Relaxed structures from a DFT study of Ga on As's site at the As core of the 90° Shockley partial in GaAs (F-43m)

They can include metastable forms and reference structures, such as a clean host or a free molecule. Learned potentials proposed many of the starting structures, and made any amorphous part.

The defect in the dipole's cell (As287Ga289, charge -2), relaxed in r2SCAN:
576
Lattice="19.6274 -19.6999 0.0151 21.968 19.6999 -0.0305 0 0 16.0337" pbc="T T T"
Ga 22.714 -16 0.009
As 15.671 -13.541 0.009
As 22.618 -13.543 0.007
Ga 17.989 -12.718 0.011
As 17.966 -10.254 0.008
As 10.981 -10.246 0.02
Ga 20.285 -9.437 0.006
As 20.324 -6.978 0.006
As 27.197 -7.001 0
Ga 22.642 -6.153 0.003
Ga 29.499 -6.198 0.021
Ga 8.595 -6.112 0.016
Ga 15.703 -6.138 0
As 29.589 -3.766 0.014
As 36.212 -3.781 -0.007
As 8.503 -3.655 0.016
As 22.767 -3.693 0.002
Ga 3.807 -2.864 0.014
Ga 18.192 -2.868 0.001
Ga 25.091 -2.864 -0.005
As 18.535 -0.424 0.001
Ga 1.105 0.412 0.021
As 35.416 2.801 -0.001
As 21.146 2.869 -0.003
As 14.36 3.001 -0.009
Ga 23.482 3.702 -0.004
Ga 37.719 3.691 -0.015
Ga 16.643 3.751 0.001
As 30.599 6.122 0.025
As 16.712 6.185 0.006
As 23.587 6.16 -0.002
Ga 19.006 6.992 -0.001
Ga 25.92 6.973 0.002
Ga 32.939 6.96 0
As 12.133 9.414 -0.012
As 19.023 9.437 0.002
As 25.95 9.437 -0.002
Ga 14.43 10.217 0.027
Ga 21.32 10.266 -0.006
Ga 28.274 10.268 0.009
As 21.279 12.719 -0.009
As 28.246 12.732 -0.007
Ga 16.676 13.484 -0.009
Ga 23.58 13.544 -0.013
As 23.472 15.999 -0.022
Ga 18.834 16.801 -0.024
As 3.449 -0.414 0.078
Ga 7.91 0.4 0.057
Ga 30.616 3.632 0.066
As 14.397 12.648 0.069
Ga 31.875 -2.9 0.167
Ga 13.888 0.62 0.27
Ga 32.443 -0.62 0.748
Ga 11.645 0.611 1.303
As 34.739 -0.59 1.798
Ga 12.179 -6.046 1.942
As 12.241 -3.564 1.851
Ga 24.337 0.419 1.934
As 10.97 2.932 1.895
Ga 8.703 7.014 1.945
As 16.968 -16.826 2.007
Ga 19.269 -15.994 2.013
As 19.164 -13.538 2.011
As 26.045 -13.506 1.988
Ga 14.462 -12.748 2.014
Ga 21.468 -12.719 2.009
As 14.465 -10.261 2.008
As 21.436 -10.263 2.007
As 28.307 -10.257 1.988
Ga 30.617 -9.497 2.003
Ga 9.818 -9.384 2.028
Ga 16.798 -9.434 2.014
Ga 23.738 -9.435 2.007
As 30.611 -7.076 2.009
As 16.84 -6.964 2.019
As 23.767 -6.984 2.006
As 9.829 -6.891 2.016
Ga 19.177 -6.153 2.012
Ga 26.073 -6.173 1.999
As 5.024 -3.666 2.026
As 19.307 -3.693 2.017
As 26.171 -3.721 1.999
Ga 35.102 -2.983 2.021
Ga 21.646 -2.86 2.002
Ga 28.478 -2.919 1.992
Ga 14.685 -2.807 1.979
As 28.785 -0.469 1.984
As 21.975 -0.412 1.986
Ga 17.502 0.41 2.032
Ga 39.263 0.415 1.969
As 4.236 2.872 1.998
As 17.719 2.867 2.005
As 24.646 2.869 1.988
Ga 34.117 3.553 2.005
Ga 20.024 3.697 2.004
Ga 27.027 3.66 1.996
Ga 6.489 3.754 1.96
Ga 13.212 3.822 1.969
As 27.095 6.136 2
As 34.1 6.069 1.993
As 13.271 6.24 2.001
As 20.131 6.152 2.003
Ga 15.576 6.987 2.01
Ga 22.44 6.985 2.002
Ga 29.442 6.953 2.037
As 15.582 9.419 2.025
As 22.474 9.444 2
As 29.462 9.442 2.013
Ga 17.87 10.247 2.007
Ga 24.789 10.272 2
As 17.827 12.69 2.004
As 24.761 12.733 1.995
Ga 20.11 13.528 1.995
Ga 27.078 13.574 2
As 19.999 15.978 1.982
Ga 22.277 16.816 1.98
As 21.959 19.272 1.984
Ga 32.895 -6.269 2.123
Ga 7.345 -2.789 2.063
As 15.212 -0.398 2.06
Ga 4.649 0.424 2.064
As 31.693 2.769 2.123
As 32.847 -3.859 2.201
As 7.034 -0.335 2.202
Ga 31.102 0.311 2.457
As 11.756 -0.359 3.632
Ga 35.726 0.382 3.835
Ga 11.192 -2.747 3.912
As 38.109 -0.429 3.943
Ga 27.635 0.396 3.92
Ga 9.857 3.804 3.924
As 9.847 6.235 3.941
As 20.433 -16.826 4.016
Ga 22.724 -15.997 4.02
As 15.672 -13.547 4.012
As 22.616 -13.545 4.013
Ga 17.991 -12.723 4.013
Ga 24.907 -12.721 4.007
As 10.982 -10.257 4.025
As 17.968 -10.262 4.013
As 24.865 -10.276 4.008
Ga 27.161 -9.473 3.996
Ga 13.303 -9.386 4.003
Ga 20.286 -9.443 4.011
As 20.325 -6.986 4.011
As 27.16 -7.042 4.005
As 13.324 -6.895 3.982
Ga 29.47 -6.316 4.006
Ga 22.639 -6.156 4.007
Ga 15.68 -6.108 4.02
Ga 8.673 -5.997 4.026
As 29.457 -3.905 3.996
As 36.237 -3.775 4.029
As 22.759 -3.701 4.005
As 15.778 -3.642 4.03
As 8.7 -3.489 4.03
Ga 3.781 -2.874 4.017
Ga 18.162 -2.85 4.018
Ga 25.077 -2.88 3.998
As 3.445 -0.42 4.016
As 25.332 -0.427 3.988
Ga 1.125 0.418 3.994
Ga 14.055 0.397 4.047
Ga 20.874 0.418 4.023
As 28.157 2.825 4.027
As 35.412 2.838 3.986
As 14.286 2.871 3.956
As 21.159 2.869 4.004
As 7.574 2.999 3.989
Ga 16.582 3.683 4.002
Ga 23.495 3.698 3.995
Ga 37.735 3.689 3.975
As 16.683 6.137 4.011
As 23.6 6.162 4
Ga 32.94 6.945 4.001
Ga 12.137 7.021 4.003
Ga 18.983 6.961 4.005
Ga 25.933 6.985 3.999
As 12.131 9.445 4.009
As 19.011 9.413 4.006
As 25.972 9.458 4
Ga 14.442 10.197 4.041
Ga 21.309 10.251 4.004
Ga 28.302 10.308 4.008
As 21.271 12.706 3.998
As 28.306 12.792 3.998
Ga 16.689 13.485 4.022
Ga 23.57 13.533 3.996
As 23.455 15.987 3.986
Ga 18.847 16.817 3.986
As 18.524 -0.408 4.076
Ga 30.586 3.621 4.105
As 30.593 6.114 4.074
As 14.425 12.618 4.078
Ga 31.677 -3.028 4.206
Ga 8.072 0.611 4.288
As 31.111 -0.632 4.786
Ga 10.31 0.603 5.325
As 28.817 -0.621 5.8
As 34.789 -0.475 5.909
Ga 39.271 0.415 5.935
As 10.941 2.925 5.905
As 16.955 -16.828 6.015
Ga 19.263 -16 6.02
As 19.158 -13.542 6.021
As 26.044 -13.502 6.025
Ga 14.502 -12.708 6.015
Ga 21.465 -12.725 6.02
As 21.429 -10.269 6.018
As 28.31 -10.257 6.001
As 14.482 -10.236 6.005
Ga 30.612 -9.474 6.028
Ga 9.818 -9.39 6.028
Ga 16.812 -9.426 6.015
Ga 23.731 -9.445 6.01
As 16.852 -6.965 6.01
As 23.753 -6.996 6.014
As 30.606 -7.047 6.034
As 9.828 -6.897 6.028
Ga 19.186 -6.154 6.014
Ga 26.06 -6.204 6.011
Ga 12.175 -6.05 6.007
As 26.123 -3.761 6.015
As 4.999 -3.694 6.013
As 19.315 -3.699 6.01
As 12.229 -3.562 6.005
Ga 28.422 -3.026 5.987
Ga 21.652 -2.867 6.011
Ga 35.078 -2.939 6.01
Ga 7.306 -2.808 6.013
As 21.977 -0.42 6.024
Ga 24.295 0.434 6.007
As 4.232 2.878 6.012
As 17.698 2.862 6.011
As 24.623 2.88 6.01
Ga 13.232 3.715 5.97
Ga 20.017 3.684 6.004
Ga 26.986 3.695 5.998
Ga 34.239 3.675 6.024
Ga 6.496 3.758 6.018
As 20.126 6.144 6.008
As 34.151 6.146 6.006
As 13.258 6.163 5.991
As 27.08 6.161 6.014
Ga 8.709 7.006 5.962
Ga 15.558 6.957 6.019
Ga 22.438 6.974 6.003
Ga 29.423 6.983 6.046
As 15.578 9.396 6.04
As 22.471 9.432 6.005
As 29.455 9.461 6.023
Ga 17.871 10.22 6.013
Ga 24.785 10.257 6.003
As 17.842 12.662 6.012
As 24.752 12.717 5.997
Ga 20.118 13.528 6.004
Ga 27.065 13.553 5.994
As 20.01 15.983 5.991
Ga 22.289 16.824 5.993
As 21.993 19.285 5.975
Ga 32.904 -6.278 6.086
Ga 14.641 -2.78 6.056
As 6.753 -0.398 6.093
Ga 4.471 0.415 6.054
Ga 17.326 0.417 6.072
As 31.911 2.817 6.134
As 32.862 -3.847 6.155
As 14.931 -0.33 6.197
Ga 32.546 0.42 6.445
As 10.201 -0.384 7.634
Ga 10.815 -2.771 7.912
Ga 27.881 0.41 7.908
Ga 35.923 0.376 7.877
Ga 9.873 3.774 7.925
As 20.429 -16.826 8.027
Ga 22.719 -15.996 8.027
As 15.675 -13.536 8.026
As 22.622 -13.539 8.024
Ga 17.995 -12.714 8.027
Ga 24.905 -12.678 8.017
As 10.979 -10.253 8.036
As 17.966 -10.252 8.025
As 24.879 -10.235 8.016
Ga 13.312 -9.417 8.013
Ga 20.286 -9.436 8.023
Ga 27.185 -9.433 8.005
As 20.323 -6.977 8.024
As 27.205 -6.988 8.017
As 13.353 -6.942 7.99
Ga 22.641 -6.153 8.021
Ga 29.512 -6.194 8.035
Ga 8.595 -6.111 8.032
Ga 15.702 -6.14 8.017
As 36.225 -3.793 8.002
As 8.504 -3.655 8.033
As 15.83 -3.684 8.013
As 22.761 -3.694 8.021
As 29.566 -3.74 8.029
Ga 3.811 -2.863 8.032
Ga 18.19 -2.87 8.019
Ga 25.083 -2.864 8.013
As 18.53 -0.425 8.021
As 25.487 -0.421 7.952
As 38.23 -0.438 7.966
Ga 1.117 0.415 8.042
Ga 20.851 0.42 8.007
As 35.441 2.819 8.018
As 7.629 2.881 7.998
As 21.143 2.869 8.015
As 28.184 2.854 7.984
As 14.361 3 8.007
Ga 16.645 3.746 8.017
Ga 23.476 3.705 8.011
Ga 37.75 3.702 8.004
As 30.599 6.105 8.04
As 9.842 6.207 7.961
As 16.715 6.179 8.021
As 23.584 6.161 8.015
Ga 12.14 6.984 7.992
Ga 19.008 6.988 8.015
Ga 25.915 6.976 8.018
Ga 32.938 6.952 8.013
As 12.134 9.414 8.002
As 19.027 9.433 8.02
As 25.948 9.439 8.014
Ga 14.432 10.21 8.04
Ga 21.324 10.262 8.011
Ga 28.27 10.275 8.023
As 21.284 12.716 8.008
As 28.244 12.737 8.008
Ga 16.688 13.468 8.006
Ga 23.585 13.543 8.005
As 23.478 15.997 7.996
Ga 18.847 16.797 7.995
As 3.458 -0.413 8.098
Ga 7.911 0.401 8.073
Ga 30.596 3.61 8.086
As 14.404 12.647 8.081
Ga 31.883 -3.011 8.223
Ga 13.889 0.618 8.286
As 32.438 -0.62 8.742
Ga 11.645 0.61 9.319
As 34.729 -0.615 9.769
As 12.241 -3.564 9.868
As 10.97 2.932 9.911
As 16.978 -16.821 10.029
Ga 19.28 -15.989 10.032
As 19.167 -13.535 10.029
As 26.046 -13.504 10.005
Ga 14.465 -12.75 10.033
Ga 21.472 -12.716 10.026
As 14.464 -10.264 10.025
As 21.439 -10.261 10.024
As 28.308 -10.256 10.006
Ga 30.618 -9.502 10.018
Ga 9.818 -9.384 10.043
Ga 16.797 -9.435 10.031
Ga 23.741 -9.432 10.024
As 30.609 -7.078 10.026
As 16.838 -6.966 10.036
As 23.771 -6.981 10.023
As 9.829 -6.891 10.031
Ga 19.176 -6.154 10.03
Ga 26.078 -6.171 10.019
Ga 12.178 -6.046 9.959
As 5.027 -3.665 10.044
As 19.304 -3.693 10.036
As 26.171 -3.716 10.016
Ga 35.106 -3.036 10.026
Ga 21.643 -2.86 10.023
Ga 28.48 -2.93 10.035
Ga 14.684 -2.807 9.996
As 28.789 -0.474 9.968
As 21.966 -0.411 10.009
Ga 24.323 0.424 9.961
Ga 39.273 0.423 9.989
As 4.237 2.873 10.016
As 17.718 2.866 10.023
As 24.638 2.873 10.006
Ga 34.148 3.558 10.027
Ga 20.023 3.696 10.023
Ga 27.016 3.667 10.016
Ga 6.491 3.755 9.977
Ga 13.213 3.821 9.985
As 27.09 6.141 10.015
As 34.098 6.068 10.011
As 13.272 6.238 10.017
As 20.131 6.152 10.022
Ga 8.704 7.014 9.962
Ga 15.578 6.98 10.023
Ga 22.44 6.985 10.021
Ga 29.435 6.961 10.043
As 15.586 9.412 10.036
As 22.474 9.443 10.019
As 29.46 9.447 10.022
Ga 17.873 10.241 10.023
Ga 24.789 10.271 10.018
As 17.833 12.686 10.022
As 24.763 12.732 10.013
Ga 20.116 13.523 10.012
Ga 27.078 13.575 10.018
As 20.005 15.975 10
Ga 22.283 16.815 9.997
As 21.964 19.272 9.999
Ga 32.895 -6.294 10.13
Ga 7.347 -2.788 10.08
As 15.21 -0.398 10.078
Ga 4.656 0.425 10.083
Ga 17.5 0.41 10.052
As 31.7 2.77 10.144
As 7.038 -0.335 10.219
As 32.852 -3.867 10.253
Ga 31.04 0.38 10.489
As 11.755 -0.359 11.649
Ga 11.191 -2.747 11.929
As 38.088 -0.434 11.931
Ga 27.665 0.397 11.938
Ga 35.692 0.389 11.936
Ga 9.858 3.803 11.94
As 20.436 -16.825 12.035
Ga 22.727 -15.996 12.038
As 15.671 -13.548 12.032
As 22.617 -13.544 12.031
Ga 17.992 -12.723 12.031
Ga 24.908 -12.72 12.024
As 10.981 -10.256 12.04
As 17.969 -10.262 12.03
As 24.866 -10.274 12.025
Ga 27.162 -9.472 12.015
Ga 13.303 -9.385 12.021
Ga 20.287 -9.443 12.028
As 20.327 -6.984 12.027
As 27.164 -7.04 12.023
As 13.323 -6.895 11.999
Ga 29.476 -6.321 12.032
Ga 22.642 -6.153 12.025
Ga 15.68 -6.108 12.038
Ga 8.674 -5.997 12.043
As 29.472 -3.907 12.023
As 22.764 -3.698 12.021
As 15.777 -3.642 12.048
As 8.7 -3.489 12.048
Ga 3.783 -2.875 12.035
Ga 25.083 -2.875 12.019
Ga 18.161 -2.85 12.037
As 3.449 -0.42 12.031
As 25.355 -0.421 11.996
Ga 1.13 0.419 12.009
Ga 20.871 0.419 12.046
As 28.156 2.832 12.038
As 35.408 2.843 12.016
As 14.286 2.871 11.974
As 21.158 2.87 12.023
As 7.574 2.999 12.006
Ga 16.582 3.684 12.02
Ga 23.493 3.7 12.016
Ga 37.739 3.688 11.995
As 16.682 6.137 12.029
As 9.847 6.233 11.957
As 23.6 6.163 12.019
Ga 32.941 6.948 12.024
Ga 12.137 7.019 12.019
Ga 18.982 6.962 12.024
Ga 25.933 6.986 12.02
As 12.13 9.442 12.026
As 19.011 9.413 12.025
As 25.972 9.458 12.017
Ga 14.444 10.187 12.047
Ga 21.309 10.25 12.022
Ga 28.302 10.308 12.023
As 21.271 12.705 12.017
As 28.306 12.792 12.015
Ga 16.688 13.486 12.033
Ga 23.571 13.532 12.013
As 23.457 15.986 12.004
Ga 18.846 16.814 11.998
As 36.232 -3.769 12.053
As 18.522 -0.407 12.096
Ga 14.053 0.398 12.064
Ga 30.576 3.651 12.132
As 30.587 6.13 12.068
As 14.429 12.607 12.083
Ga 31.687 -3.025 12.274
Ga 8.073 0.61 12.307
As 31.202 -0.609 12.802
Ga 10.31 0.603 13.344
As 28.879 -0.628 13.788
Ga 39.259 0.413 13.945
As 10.941 2.925 13.922
As 16.95 -16.83 14.034
Ga 19.259 -16.002 14.037
As 19.156 -13.544 14.038
As 26.042 -13.505 14.042
Ga 14.501 -12.703 14.036
Ga 21.463 -12.726 14.037
As 21.429 -10.269 14.035
As 28.307 -10.263 14.019
As 14.484 -10.232 14.022
Ga 30.608 -9.48 14.046
Ga 9.819 -9.389 14.046
Ga 16.814 -9.424 14.032
Ga 23.731 -9.443 14.027
As 16.854 -6.964 14.027
As 23.756 -6.994 14.03
As 9.828 -6.896 14.044
Ga 19.188 -6.153 14.031
Ga 26.063 -6.199 14.031
Ga 12.175 -6.049 14.024
As 26.136 -3.755 14.029
As 4.999 -3.696 14.031
As 19.318 -3.698 14.027
As 12.229 -3.561 14.022
Ga 28.446 -3.035 14.026
Ga 21.656 -2.865 14.028
Ga 35.053 -2.932 14.034
Ga 7.305 -2.808 14.03
As 34.728 -0.484 13.95
As 21.991 -0.419 14.037
Ga 24.315 0.432 14.023
As 4.231 2.876 14.03
As 17.697 2.864 14.03
As 24.627 2.88 14.027
Ga 13.232 3.716 13.987
Ga 20.017 3.686 14.023
Ga 26.991 3.69 14.024
Ga 6.495 3.755 14.035
As 20.125 6.146 14.027
As 13.258 6.164 14.008
As 27.083 6.158 14.03
As 34.152 6.154 14.026
Ga 8.707 7.002 13.979
Ga 15.556 6.962 14.035
Ga 22.439 6.974 14.023
As 22.471 9.433 14.024
As 29.456 9.461 14.035
Ga 17.867 10.227 14.029
Ga 24.786 10.257 14.022
As 17.835 12.67 14.03
As 24.751 12.716 14.016
Ga 20.112 13.53 14.018
Ga 27.065 13.55 14.013
As 20.004 15.984 14.007
Ga 22.284 16.824 14.006
As 21.986 19.284 13.978
As 30.603 -7.059 14.057
Ga 32.905 -6.299 14.092
Ga 14.64 -2.779 14.074
As 6.751 -0.399 14.11
Ga 4.47 0.413 14.072
Ga 17.324 0.419 14.091
As 31.876 2.861 14.11
Ga 34.208 3.682 14.051
Ga 29.425 6.983 14.061
As 15.574 9.401 14.056
As 32.86 -3.894 14.187
As 14.93 -0.329 14.215
Ga 32.481 0.483 14.619
As 10.2 -0.384 15.653
Ga 10.814 -2.771 15.929
Ga 35.909 0.339 15.927
Ga 27.932 0.405 15.934
Ga 9.872 3.774 15.942
As 20.425 -16.829 16.043
Ga 24.9 -12.683 16.033
As 24.873 -10.242 16.033
Ga 13.313 -9.413 16.031
Ga 27.177 -9.441 16.022
As 13.355 -6.939 16.007
As 15.832 -3.682 16.029
As 25.519 -0.423 15.96
As 38.232 -0.438 15.968
Ga 20.858 0.419 16.02
As 7.629 2.88 16.015
As 28.203 2.854 15.999
As 9.841 6.206 15.978
Ga 12.139 6.986 16.01
